Relaxed surfaces of CNb2Se2 (P63mc)

Miller indices refer to the conventional cell with roughly a = 3.3 Å, c = 17.8 Å. A slab's termination, or an adsorbate's site, needn't be the most stable one. Unless it was free, the lattice is the bulk crystal's, which may come from another functional.

A (0001) slab (2 C, 4 Nb and 4 Se atoms), relaxed in r2SCAN+rVV10 with the first 4 atoms held:
10
Lattice="3.2896 0 0 -1.6448 2.8489 0 0 0 29.9507" pbc="T T F"
Nb 0 0 11.595
Se 1.645 0.95 13.385
Se 0 1.899 16.566
Nb 1.645 0.95 18.357
Se 1.645 0.95 7.385
Nb 0 1.899 9.178
C 1.645 0.95 10.383
C 0 1.899 19.568
Nb 0 0 20.774
Se 0 1.899 22.567
